Relaxed structures: I4/mcm Zr2Si(211) on I4/mmm Y2BiO2(103)

3 cells of Zr2Si(211) on 4 of Y2BiO2(103), with [11-3] along [3-1-1]; the film is strained by +4.8% and −3.2% in the plane and −0.5% along its normal. The learned potential PET-MAD placed the film on the substrate, for up to three pairs of terminations. DFT then relaxed up to 6 Å on each side of the interface, with the rest of the substrate held and the rest of the film rigid, and the same atoms of each slab alone.

The interface (16 Bi, 32 O, 30 Si, 32 Y and 60 Zr atoms), relaxed in r2SCAN+rVV10:
170
Lattice="1.9276 8.8509 0 -15.4207 0 0 0 0 38.4" pbc="T T F"
O -11.566 3.675 7.519
O -7.71 3.675 7.519
O -3.855 3.675 7.519
O 0 3.675 7.519
Y -13.496 4.497 8.21
Y -9.641 4.497 8.21
Y -5.785 4.497 8.21
Y -1.93 4.497 8.21
Bi -11.581 7.44 8.328
Bi -7.725 7.44 8.328
Bi -3.87 7.44 8.328
Bi -0.015 7.44 8.328
Y -11.568 1.634 8.389
Y -7.713 1.634 8.389
Y -3.857 1.634 8.389
Y -0.002 1.634 8.389
O -13.495 2.465 9.027
O -9.64 2.465 9.027
O -5.785 2.465 9.027
O -1.929 2.465 9.027
O -11.567 1.284 10.528
O -7.712 1.284 10.528
O -3.856 1.284 10.528
O -0.001 1.284 10.528
Bi -11.565 5.031 11.215
Bi -7.71 5.031 11.215
Bi -3.854 5.031 11.215
Bi 0.001 5.031 11.215
Y -13.496 8.012 11.226
Y -9.641 8.012 11.226
Y -5.785 8.012 11.226
Y -1.93 8.012 11.226
Y -13.496 2.106 11.264
Y -9.641 2.106 11.264
Y -5.786 2.106 11.264
Y -1.93 2.106 11.264
O -13.495 0.008 11.95
O -9.64 0.008 11.95
O -5.784 0.008 11.95
O -1.929 0.008 11.95
O -5.772 7.496 13.409
O -1.936 7.503 13.401
O -9.63 7.534 13.451
O -13.504 7.551 13.457
Y -1.921 5.367 14.047
Bi 0.118 2.377 14.139
Y -13.492 5.428 14.111
Y -9.641 5.403 14.132
Y -5.774 5.359 14.073
Y -7.68 8.32 14.125
Y -3.859 8.334 14.12
Y -11.562 8.369 14.102
Y -0.047 8.351 14.104
Bi -3.958 2.393 14.201
Bi -11.481 2.381 14.294
Bi -7.979 2.404 14.253
O -3.834 6.194 14.813
O -7.68 6.187 14.86
O -0.024 6.228 14.863
O -11.565 6.271 14.893
O -5.699 4.734 16.276
O -1.975 4.729 16.256
O -9.652 4.89 16.333
O -13.538 4.95 16.324
Y -1.824 2.583 16.753
Y -5.967 2.61 16.886
Y -13.589 2.783 16.881
Y -3.819 5.663 16.929
Y -7.639 5.621 17.007
Y -11.579 5.652 17.026
Y -0.065 5.7 16.998
Bi -1.697 8.575 17.236
Bi -5.253 8.481 17.259
Y -9.739 2.947 17.378
Bi -8.437 8.619 17.549
O -0.058 3.525 17.712
Bi -12.28 8.634 17.784
O -11.854 3.526 17.918
O -7.682 3.537 17.851
O -2.481 2.939 18.845
Si 0.895 8.02 19.527
Si -9.884 5.215 19.62
Si -5.489 2.071 19.673
Zr -0.691 3.7 19.715
Zr -11.754 0.783 19.876
Zr -8.024 0.84 19.923
Zr -5.287 6.676 19.868
Zr -2.918 1.122 19.982
Zr -12.401 3.877 19.98
Zr -7.37 3.986 19.97
Zr -1.644 6.778 19.987
Zr -11.875 6.924 20.315
Zr -3.676 4.146 20.4
Zr -14.64 1.199 20.523
Zr -8.126 7.104 20.493
Si 0.985 5.763 20.632
Si -9.905 2.832 20.698
Si -3.528 8.716 20.755
Si -9.998 0.575 22.01
Si -14.511 3.503 22.013
Si -3.605 6.437 22.028
Zr -5.428 2.177 22.336
Zr -9.917 5.127 22.328
Zr 1.021 8.081 22.259
Zr -1.75 2.321 22.587
Zr -6.228 5.292 22.578
Zr -10.719 8.278 22.612
Zr -11.989 2.41 22.724
Zr -1.063 5.387 22.672
Zr -5.565 8.317 22.721
Zr -8.304 2.587 23.036
Zr -12.814 5.542 23.037
Zr -1.875 8.486 23.028
Si -14.627 1.277 23.307
Si -3.692 4.217 23.283
Si -8.187 7.157 23.307
Si -3.764 1.968 24.583
Si -8.261 4.918 24.583
Si -12.759 7.868 24.583
Zr -10.072 0.638 24.835
Zr -14.57 3.588 24.835
Zr -3.647 6.539 24.835
Zr -6.394 0.805 25.154
Zr -10.892 3.756 25.154
Zr 0.031 6.706 25.154
Zr -1.238 0.882 25.294
Zr -5.735 3.832 25.294
Zr -10.233 6.782 25.294
Zr -12.983 1.05 25.612
Zr -2.06 4 25.612
Zr -6.558 6.95 25.612
Si -8.366 2.67 25.864
Si -12.863 5.62 25.864
Si -1.94 8.571 25.864
Si -8.441 0.429 27.145
Si -12.938 3.38 27.145
Si -2.016 6.33 27.145
Zr -3.816 2.057 27.421
Zr -8.313 5.007 27.421
Zr -12.811 7.958 27.421
Zr -0.152 2.234 27.746
Zr -4.65 5.184 27.746
Zr -9.147 8.134 27.746
Zr -10.403 2.302 27.883
Zr 0.52 5.252 27.883
Zr -3.978 8.202 27.883
Zr -6.703 2.471 28.151
Zr -11.2 5.421 28.151
Zr -0.277 8.372 28.151
Si -13.042 1.157 28.428
Si -2.119 4.107 28.428
Si -6.617 7.058 28.428
Si -2.198 1.83 29.772
Si -6.696 4.78 29.772
Si -11.194 7.73 29.772
Zr -8.484 0.54 29.934
Zr -12.982 3.49 29.934
Zr -2.059 6.441 29.934
Zr -4.765 0.716 30.263
Zr -9.262 3.666 30.263
Zr -13.76 6.617 30.263
Zr -15.091 0.788 30.362
Zr -4.168 3.739 30.362
Zr -8.665 6.689 30.362
Zr -11.427 0.944 30.616
Zr -0.504 3.894 30.616
Zr -5.002 6.844 30.616
Si -6.726 2.555 30.932
Si -11.224 5.506 30.932
Si -0.301 8.456 30.932

The strained slab of I4/mcm Zr2Si(211) alone (30 Si and 60 Zr atoms), relaxed in r2SCAN+rVV10:
90
Lattice="1.9276 8.8509 0 -15.4207 0 0 0 0 25.6" pbc="T T F"
Si -5.459 2.139 7.076
Si -9.956 5.089 7.077
Si 0.967 8.039 7.077
Zr -11.669 0.693 7.417
Zr -0.746 3.643 7.417
Zr -5.243 6.594 7.417
Zr -8.013 0.869 7.64
Zr -12.511 3.819 7.64
Zr -1.588 6.769 7.64
Zr -2.887 0.987 7.766
Zr -7.384 3.938 7.766
Zr -11.882 6.888 7.766
Zr -14.608 1.142 8.085
Zr -3.685 4.092 8.085
Zr -8.183 7.042 8.085
Si -9.96 2.808 8.252
Si 0.963 5.759 8.252
Si -3.535 8.709 8.252
Si -10.037 0.511 9.606
Si -14.534 3.462 9.606
Si -3.611 6.412 9.606
Zr -5.443 2.151 9.864
Zr -9.941 5.102 9.864
Zr 0.982 8.052 9.864
Zr -1.751 2.319 10.17
Zr -6.248 5.269 10.171
Zr -10.746 8.22 10.171
Zr -12.01 2.368 10.278
Zr -1.087 5.318 10.278
Zr -5.585 8.268 10.278
Zr -8.332 2.548 10.597
Zr -12.83 5.498 10.597
Zr -1.907 8.448 10.597
Si -14.641 1.233 10.885
Si -3.718 4.183 10.885
Si -8.216 7.133 10.885
Si -3.79 1.933 12.159
Si -8.287 4.883 12.159
Si -12.785 7.833 12.159
Zr -10.098 0.603 12.411
Zr -14.596 3.553 12.411
Zr -3.673 6.504 12.411
Zr -6.42 0.77 12.731
Zr -10.917 3.721 12.731
Zr 0.006 6.671 12.731
Zr -1.264 0.847 12.871
Zr -5.761 3.797 12.871
Zr -10.259 6.748 12.871
Zr -13.009 1.015 13.189
Zr -2.086 3.965 13.189
Zr -6.584 6.915 13.189
Si -8.392 2.635 13.441
Si -12.889 5.585 13.441
Si -1.966 8.536 13.441
Si -8.467 0.395 14.721
Si -12.964 3.345 14.721
Si -2.042 6.295 14.721
Zr -3.841 2.022 14.997
Zr -8.339 4.972 14.997
Zr -12.837 7.923 14.997
Zr -0.178 2.199 15.323
Zr -4.676 5.149 15.323
Zr -9.173 8.1 15.323
Zr -10.429 2.267 15.46
Zr 0.494 5.217 15.46
Zr -4.004 8.167 15.46
Zr -6.729 2.436 15.727
Zr -11.226 5.386 15.727
Zr -0.303 8.337 15.727
Si -13.068 1.122 16.005
Si -2.145 4.072 16.005
Si -6.643 7.023 16.005
Si -2.224 1.795 17.349
Si -6.722 4.745 17.349
Si -11.22 7.696 17.349
Zr -8.51 0.505 17.511
Zr -13.008 3.455 17.511
Zr -2.085 6.406 17.511
Zr -4.791 0.681 17.84
Zr -9.288 3.631 17.84
Zr -13.786 6.582 17.84
Zr -15.117 0.754 17.939
Zr -4.194 3.704 17.939
Zr -8.691 6.654 17.939
Zr -11.453 0.909 18.193
Zr -0.53 3.859 18.193
Zr -5.028 6.809 18.193
Si -6.752 2.521 18.509
Si -11.25 5.471 18.509
Si -0.327 8.421 18.509
